Relaxed structures from a DFT study of interstitial Zn at the Ga core of the 30° Shockley partial in GaAs (F-43m)

They can include metastable forms and reference structures, such as a clean host or a free molecule. Learned potentials proposed many of the starting structures, and made any amorphous part.

The defect in the perfect supercell (As288Ga288Zn, charge +1, net moment 1 μB), relaxed in r2SCAN:
577
Lattice="20.8284 -19.6372 0 20.8284 19.6372 0 0 0 16.0337" pbc="T T T"
As 20.828 -17.18 0
Ga 23.141 -16.363 0
As 16.199 -13.908 0
As 23.139 -13.909 0
Ga 18.513 -13.09 0
Ga 25.449 -13.09 0.001
As 11.572 -10.636 0
As 18.512 -10.637 -0.001
As 25.446 -10.636 0.001
Ga 13.885 -9.819 -0.001
Ga 20.824 -9.817 0
Ga 27.751 -9.807 0.007
As 13.886 -7.365 0
As 20.826 -7.363 0
As 27.763 -7.357 0.001
Ga 9.258 -6.549 0
Ga 16.2 -6.549 0
Ga 23.138 -6.543 0
Ga 30.069 -6.527 0.007
As 9.257 -4.095 0
As 16.201 -4.095 0
As 23.141 -4.089 0
As 30.082 -4.078 0.001
As 37.032 -4.079 0.001
Ga 4.631 -3.274 0.001
Ga 11.571 -3.282 0.001
Ga 18.514 -3.276 0
Ga 25.453 -3.269 0
Ga 32.397 -3.264 0.001
As 4.626 -0.819 0
As 11.571 -0.826 0.001
As 18.516 -0.821 0
As 25.456 -0.815 0
As 32.399 -0.812 0
As 39.344 -0.812 0
Ga 0.002 0.004 0
Ga 6.94 -0.008 0.001
Ga 13.89 -0.027 0.007
Ga 20.83 -0.002 0
Ga 27.769 0.005 0
Ga 34.714 0.006 0
As 6.935 2.448 0
As 13.897 2.429 0.017
As 20.832 2.453 0.001
As 27.771 2.458 0
As 34.714 2.458 0
Ga 9.248 3.254 0.006
Ga 16.21 3.254 0.002
Ga 23.146 3.273 0
Ga 30.086 3.276 0
Ga 37.028 3.276 0
As 9.229 5.714 0.004
As 16.219 5.714 0.021
As 23.147 5.728 0
As 30.086 5.73 0
Ga 18.536 6.542 0.002
Ga 25.461 6.548 0
Ga 32.4 6.547 0
As 18.542 8.998 0.018
As 25.461 9.002 0
Ga 20.856 9.824 0.007
Ga 27.775 9.819 0
As 13.889 12.307 0.004
As 20.835 12.278 0.001
As 27.773 12.273 0
Ga 16.215 13.108 0.006
Ga 23.151 13.095 0.001
As 23.145 15.549 0
Ga 18.521 16.373 0.001
Ga 11.537 6.5 0.054
As 11.537 9.025 0.055
Ga 13.918 9.868 0.056
Ga 19.671 -16.362 2.004
As 19.669 -13.909 2.004
As 26.604 -13.911 2.006
Ga 15.042 -13.09 2.004
Ga 21.981 -13.09 2.004
As 15.042 -10.636 2.003
As 21.979 -10.636 2.004
As 28.897 -10.638 2.014
Ga 10.416 -9.819 2.004
Ga 17.355 -9.819 2.003
Ga 24.289 -9.815 2.006
As 10.415 -7.366 2.004
As 17.356 -7.365 2.004
As 24.295 -7.361 2.004
As 31.234 -7.332 2.014
Ga 12.729 -6.55 2.004
Ga 19.669 -6.546 2.004
Ga 26.606 -6.539 2.007
Ga 33.555 -6.528 2.017
As 5.787 -4.091 2.005
As 12.729 -4.096 2.005
As 19.671 -4.092 2.004
As 26.611 -4.086 2.004
As 33.556 -4.079 2.006
Ga 8.101 -3.277 2.005
Ga 15.045 -3.285 2.007
Ga 21.984 -3.272 2.004
Ga 28.922 -3.262 2.006
Ga 35.873 -3.264 2.006
As 1.157 -0.817 2.004
As 8.099 -0.821 2.005
As 15.049 -0.831 2.011
As 21.986 -0.818 2.004
As 28.927 -0.811 2.004
As 35.871 -0.812 2.005
Ga 3.47 -0.001 2.005
Ga 10.413 -0.01 2.005
Ga 17.361 -0.009 2.006
Ga 24.299 0.002 2.004
Ga 31.241 0.006 2.004
Ga 38.187 0.005 2.005
As 10.411 2.447 2.008
As 17.363 2.448 2.009
As 3.468 2.454 2.005
As 24.301 2.456 2.004
As 31.243 2.458 2.004
As 38.185 2.458 2.004
Ga 5.78 3.27 2.006
Ga 12.726 3.253 2.012
Ga 19.677 3.269 2.005
Ga 26.615 3.277 2.003
Ga 33.557 3.276 2.004
As 12.739 5.713 2.027
As 19.68 5.725 2.009
As 26.616 5.73 2.004
As 33.557 5.729 2.004
Ga 8.084 6.543 2.017
Ga 15.049 6.541 2.014
Ga 21.996 6.546 2.006
Ga 28.93 6.547 2.004
As 15.061 8.996 2.028
As 22 9.001 2.011
As 28.93 9.001 2.004
Ga 17.376 9.829 2.012
Ga 24.312 9.821 2.007
As 17.363 12.28 2.008
As 24.304 12.275 2.005
Ga 19.681 13.098 2.006
Ga 26.618 13.092 2.005
As 19.674 15.55 2.005
Ga 21.989 16.367 2.005
Ga 31.18 -9.773 2.096
As 20.826 -17.181 4.008
Ga 23.139 -16.364 4.009
As 16.199 -13.908 4.008
As 23.137 -13.91 4.009
Ga 18.512 -13.091 4.008
Ga 25.447 -13.09 4.011
As 11.573 -10.637 4.008
As 18.51 -10.637 4.007
As 25.44 -10.636 4.012
Ga 13.886 -9.82 4.008
Ga 20.821 -9.817 4.007
Ga 27.747 -9.812 4.019
As 13.886 -7.366 4.008
As 20.826 -7.363 4.008
As 27.764 -7.358 4.01
Ga 16.201 -6.551 4.009
Ga 9.259 -6.548 4.008
Ga 23.137 -6.543 4.008
Ga 30.072 -6.524 4.019
As 9.258 -4.093 4.009
As 16.203 -4.097 4.01
As 23.141 -4.089 4.008
As 30.08 -4.074 4.012
As 37.03 -4.085 4.009
Ga 4.63 -3.273 4.008
Ga 11.572 -3.278 4.008
Ga 18.515 -3.277 4.009
Ga 25.453 -3.268 4.008
Ga 32.397 -3.262 4.011
As 4.628 -0.819 4.008
As 11.572 -0.823 4.009
As 18.517 -0.822 4.01
As 25.456 -0.815 4.008
As 32.399 -0.81 4.009
As 39.342 -0.815 4.008
Ga 0 0.002 4.008
Ga 6.941 -0.004 4.009
Ga 13.887 -0.011 4.01
Ga 20.831 -0.002 4.009
Ga 27.768 0.008 4.007
Ga 34.714 0.006 4.009
As 13.89 2.446 4.012
As 6.939 2.452 4.009
As 20.832 2.453 4.009
As 27.771 2.46 4.008
As 34.714 2.459 4.008
Ga 9.252 3.267 4.011
Ga 16.203 3.267 4.01
Ga 23.146 3.273 4.009
Ga 30.086 3.276 4.008
Ga 37.028 3.276 4.008
As 9.252 5.724 4.012
As 16.206 5.724 4.013
As 23.148 5.728 4.01
As 30.087 5.729 4.008
Ga 11.561 6.542 4.019
Ga 18.522 6.546 4.01
Ga 25.462 6.548 4.009
Ga 32.401 6.547 4.008
As 11.575 8.999 4.025
As 18.524 9.001 4.012
As 25.464 9.001 4.011
Ga 13.886 9.831 4.019
Ga 20.839 9.823 4.01
Ga 27.778 9.819 4.009
As 13.888 12.281 4.011
As 20.833 12.276 4.009
As 27.774 12.273 4.009
Ga 16.204 13.101 4.011
Ga 23.148 13.094 4.009
As 23.144 15.548 4.008
Ga 18.517 16.369 4.009
Ga 19.67 -16.363 6.012
As 19.668 -13.909 6.012
As 26.609 -13.911 6.013
Ga 15.043 -13.09 6.012
Ga 21.979 -13.09 6.012
As 15.042 -10.637 6.012
As 21.974 -10.636 6.012
As 28.921 -10.635 6.012
Ga 10.418 -9.819 6.013
Ga 17.355 -9.821 6.012
Ga 24.281 -9.814 6.012
Ga 31.231 -9.809 6.012
As 10.416 -7.365 6.012
As 17.358 -7.367 6.013
As 24.293 -7.361 6.012
As 31.239 -7.356 6.012
Ga 12.73 -6.549 6.012
Ga 19.669 -6.547 6.012
Ga 26.604 -6.538 6.012
Ga 33.553 -6.535 6.012
As 5.787 -4.091 6.012
As 12.73 -4.094 6.012
As 19.672 -4.093 6.012
As 26.61 -4.085 6.012
As 33.557 -4.083 6.012
Ga 8.101 -3.276 6.012
Ga 15.044 -3.28 6.012
Ga 21.985 -3.273 6.012
Ga 28.919 -3.256 6.012
Ga 35.872 -3.266 6.012
As 1.157 -0.817 6.012
As 8.099 -0.821 6.012
As 15.046 -0.824 6.012
As 21.987 -0.819 6.012
As 28.925 -0.806 6.012
As 35.871 -0.813 6.012
Ga 3.471 0 6.012
Ga 10.413 -0.006 6.013
Ga 17.359 -0.005 6.013
Ga 24.3 0.002 6.012
Ga 31.241 0.008 6.012
Ga 38.186 0.004 6.012
As 3.469 2.454 6.012
As 10.413 2.45 6.013
As 17.361 2.451 6.012
As 24.302 2.455 6.012
As 31.242 2.46 6.012
As 38.184 2.457 6.012
Ga 5.781 3.271 6.012
Ga 12.727 3.265 6.012
Ga 19.675 3.271 6.012
Ga 26.616 3.276 6.012
Ga 33.557 3.277 6.012
As 12.731 5.723 6.012
As 19.676 5.726 6.012
As 26.617 5.729 6.013
As 33.557 5.73 6.012
Ga 8.09 6.548 6.012
Ga 15.044 6.546 6.012
Ga 21.991 6.547 6.012
Ga 28.931 6.547 6.012
As 15.048 9.001 6.012
As 21.993 9.001 6.013
As 28.933 9.001 6.012
Ga 17.364 9.824 6.012
Ga 24.307 9.821 6.013
As 17.361 12.277 6.012
As 24.303 12.275 6.012
Ga 19.677 13.097 6.012
Ga 26.618 13.091 6.012
As 19.673 15.549 6.012
Ga 21.988 16.367 6.012
As 20.826 -17.181 8.016
Ga 23.139 -16.364 8.016
As 16.199 -13.908 8.017
As 23.137 -13.91 8.016
Ga 18.512 -13.091 8.017
Ga 25.447 -13.091 8.014
As 11.573 -10.636 8.017
As 18.51 -10.637 8.018
As 25.44 -10.636 8.012
Ga 13.886 -9.82 8.017
Ga 20.821 -9.817 8.017
Ga 27.747 -9.811 8.005
As 13.886 -7.366 8.016
As 20.826 -7.363 8.017
As 27.765 -7.358 8.014
Ga 16.201 -6.551 8.016
Ga 9.259 -6.548 8.016
Ga 23.137 -6.543 8.017
Ga 30.072 -6.523 8.005
As 9.258 -4.093 8.016
As 16.202 -4.097 8.014
As 23.141 -4.089 8.017
As 30.08 -4.074 8.012
As 37.03 -4.085 8.016
Ga 4.63 -3.273 8.016
Ga 11.572 -3.278 8.016
Ga 18.515 -3.277 8.016
Ga 25.453 -3.268 8.017
Ga 32.397 -3.262 8.013
As 4.628 -0.819 8.016
As 11.572 -0.823 8.016
As 18.517 -0.822 8.015
As 25.456 -0.815 8.017
As 32.399 -0.81 8.016
As 39.342 -0.815 8.016
Ga 0 0.002 8.016
Ga 6.941 -0.004 8.016
Ga 13.887 -0.011 8.014
Ga 20.831 -0.002 8.016
Ga 27.768 0.008 8.018
Ga 34.714 0.006 8.016
As 13.89 2.446 8.012
As 6.939 2.452 8.016
As 20.832 2.453 8.015
As 27.771 2.46 8.017
As 34.714 2.459 8.016
Ga 9.252 3.267 8.013
Ga 16.203 3.267 8.015
Ga 23.146 3.273 8.016
Ga 30.086 3.277 8.017
Ga 37.028 3.276 8.016
As 9.252 5.724 8.013
As 16.206 5.724 8.012
As 23.148 5.727 8.015
As 30.087 5.73 8.017
Ga 11.562 6.543 8.005
Ga 18.521 6.546 8.015
Ga 25.462 6.548 8.016
Ga 32.401 6.547 8.017
As 11.575 8.999 8
As 18.524 9.001 8.012
As 25.464 9.002 8.015
Ga 13.887 9.831 8.005
Ga 20.839 9.823 8.014
Ga 27.778 9.819 8.015
As 13.888 12.281 8.013
As 20.833 12.276 8.016
As 27.774 12.273 8.016
Ga 16.204 13.101 8.013
Ga 23.148 13.094 8.016
As 23.144 15.548 8.016
Ga 18.517 16.369 8.016
Ga 31.179 -9.773 9.928
Ga 19.671 -16.362 10.021
As 19.669 -13.909 10.021
As 26.604 -13.911 10.018
Ga 15.043 -13.09 10.021
Ga 21.982 -13.09 10.02
As 15.042 -10.636 10.021
As 21.979 -10.636 10.021
As 28.897 -10.637 10.01
Ga 10.416 -9.819 10.021
Ga 17.355 -9.819 10.021
Ga 24.289 -9.815 10.019
As 10.415 -7.365 10.021
As 17.357 -7.365 10.021
As 24.295 -7.361 10.021
As 31.234 -7.332 10.011
Ga 12.729 -6.55 10.02
Ga 19.669 -6.546 10.021
Ga 26.605 -6.539 10.017
Ga 33.555 -6.527 10.007
As 5.787 -4.091 10.02
As 12.729 -4.095 10.02
As 19.671 -4.092 10.021
As 26.611 -4.086 10.02
As 33.556 -4.078 10.018
Ga 8.101 -3.277 10.02
Ga 15.045 -3.285 10.018
Ga 21.984 -3.272 10.021
Ga 28.922 -3.262 10.019
Ga 35.873 -3.263 10.018
As 1.156 -0.817 10.02
As 8.098 -0.821 10.02
As 15.048 -0.831 10.014
As 21.986 -0.818 10.021
As 28.927 -0.811 10.021
As 35.871 -0.812 10.02
Ga 3.47 -0.001 10.02
Ga 10.413 -0.01 10.019
Ga 17.361 -0.009 10.019
Ga 24.3 0.002 10.021
Ga 31.241 0.006 10.02
Ga 38.187 0.005 10.02
As 10.412 2.447 10.017
As 17.363 2.448 10.016
As 3.468 2.454 10.02
As 24.301 2.456 10.021
As 31.243 2.459 10.021
As 38.185 2.458 10.021
Ga 5.78 3.269 10.018
Ga 12.726 3.253 10.012
Ga 19.677 3.269 10.019
Ga 26.615 3.277 10.021
Ga 33.557 3.276 10.021
As 12.739 5.713 9.998
As 19.68 5.725 10.016
As 26.616 5.73 10.021
As 33.557 5.73 10.021
Ga 8.084 6.543 10.008
Ga 15.05 6.542 10.011
Ga 21.996 6.546 10.019
Ga 28.93 6.548 10.021
As 15.06 8.996 9.997
As 22 9.001 10.014
As 28.931 9.001 10.021
Ga 17.375 9.829 10.012
Ga 24.312 9.821 10.018
As 17.363 12.28 10.017
As 24.304 12.275 10.02
Ga 19.68 13.098 10.019
Ga 26.618 13.092 10.02
As 19.674 15.55 10.02
Ga 21.989 16.367 10.02
As 20.827 -17.18 12.025
Ga 23.141 -16.364 12.024
As 16.199 -13.908 12.025
As 23.139 -13.909 12.025
Ga 18.513 -13.09 12.025
Ga 25.45 -13.09 12.023
As 11.572 -10.636 12.025
As 18.512 -10.637 12.025
As 25.446 -10.636 12.023
Ga 13.885 -9.819 12.025
Ga 20.824 -9.817 12.025
Ga 27.75 -9.808 12.018
As 13.886 -7.365 12.025
As 20.826 -7.363 12.025
As 27.763 -7.357 12.024
Ga 9.258 -6.549 12.025
Ga 16.2 -6.549 12.025
Ga 23.138 -6.543 12.025
Ga 30.07 -6.528 12.018
As 9.257 -4.095 12.025
As 16.201 -4.095 12.025
As 23.141 -4.09 12.025
As 30.082 -4.079 12.023
As 37.032 -4.079 12.024
Ga 4.631 -3.274 12.024
Ga 11.571 -3.282 12.024
Ga 18.514 -3.276 12.025
Ga 25.453 -3.269 12.024
Ga 32.397 -3.263 12.023
As 4.626 -0.82 12.024
As 11.571 -0.826 12.024
As 18.516 -0.821 12.025
As 25.457 -0.815 12.025
As 32.399 -0.811 12.025
As 39.344 -0.812 12.024
Ga 0.002 0.003 12.024
Ga 6.939 -0.007 12.024
Ga 13.89 -0.027 12.018
Ga 20.83 -0.002 12.025
Ga 27.769 0.006 12.025
Ga 34.714 0.006 12.024
As 6.936 2.449 12.024
As 13.897 2.429 12.007
As 20.832 2.453 12.024
As 27.771 2.459 12.025
As 34.714 2.458 12.025
Ga 9.249 3.254 12.018
Ga 16.211 3.254 12.022
Ga 23.146 3.273 12.025
Ga 30.086 3.276 12.025
Ga 37.028 3.276 12.025
As 9.228 5.715 12.021
As 16.22 5.714 12.003
As 23.147 5.728 12.024
As 30.086 5.73 12.025
Ga 11.537 6.5 11.97
Ga 18.536 6.543 12.022
Ga 25.461 6.548 12.025
Ga 32.4 6.547 12.025
As 11.537 9.026 11.968
As 18.542 8.999 12.007
As 25.461 9.002 12.025
Ga 20.855 9.824 12.018
Ga 27.775 9.819 12.025
Ga 13.918 9.868 11.969
As 13.889 12.307 12.021
As 20.835 12.278 12.024
As 27.773 12.273 12.025
Ga 16.215 13.109 12.018
Ga 23.151 13.095 12.024
As 23.145 15.548 12.024
Ga 18.521 16.373 12.024
Ga 19.671 -16.362 14.029
As 19.67 -13.909 14.029
As 26.605 -13.911 14.029
Ga 15.042 -13.09 14.029
Ga 21.982 -13.09 14.029
As 15.042 -10.636 14.029
As 21.981 -10.636 14.029
As 28.896 -10.64 14.029
Ga 10.416 -9.819 14.029
Ga 17.355 -9.819 14.029
Ga 24.291 -9.815 14.029
Ga 31.175 -9.769 14.029
As 10.415 -7.365 14.029
As 17.357 -7.365 14.029
As 24.295 -7.361 14.029
As 31.236 -7.33 14.029
Ga 12.729 -6.549 14.029
Ga 19.669 -6.546 14.029
Ga 26.605 -6.538 14.029
Ga 33.556 -6.528 14.029
As 5.783 -4.095 14.029
As 12.729 -4.095 14.029
As 19.671 -4.092 14.029
As 26.611 -4.086 14.029
As 33.557 -4.079 14.029
Ga 8.097 -3.283 14.029
Ga 15.044 -3.282 14.029
Ga 21.984 -3.272 14.029
Ga 28.923 -3.264 14.029
Ga 35.874 -3.264 14.029
As 1.159 -0.812 14.029
As 8.091 -0.83 14.029
As 15.045 -0.826 14.03
As 21.986 -0.818 14.029
As 28.927 -0.812 14.029
As 35.872 -0.812 14.029
Ga 3.473 0.001 14.029
Ga 10.405 -0.026 14.029
Ga 17.359 -0.009 14.029
Ga 24.3 0.002 14.029
Ga 31.241 0.006 14.029
Ga 38.187 0.005 14.029
As 10.393 2.43 14.029
As 17.364 2.448 14.029
As 3.469 2.456 14.029
As 24.301 2.456 14.029
As 31.243 2.459 14.029
As 38.185 2.458 14.029
Ga 12.728 3.143 14.029
Ga 5.782 3.27 14.029
Ga 19.679 3.268 14.029
Ga 26.615 3.276 14.029
Ga 33.557 3.276 14.029
As 12.728 5.651 14.029
As 19.68 5.724 14.029
As 26.616 5.73 14.029
As 33.557 5.73 14.029
Ga 8.085 6.543 14.03
Ga 15.109 6.499 14.029
Ga 21.996 6.547 14.029
Ga 28.93 6.547 14.029
Zn 12.734 8.179 14.028
As 15.114 9.026 14.029
As 21.994 9.001 14.029
As 28.93 9.001 14.029
Ga 24.308 9.82 14.029
Ga 17.479 9.863 14.03
As 17.373 12.304 14.029
As 24.302 12.274 14.029
Ga 19.693 13.11 14.029
Ga 26.616 13.089 14.029
As 19.679 15.56 14.029
Ga 21.994 16.372 14.029
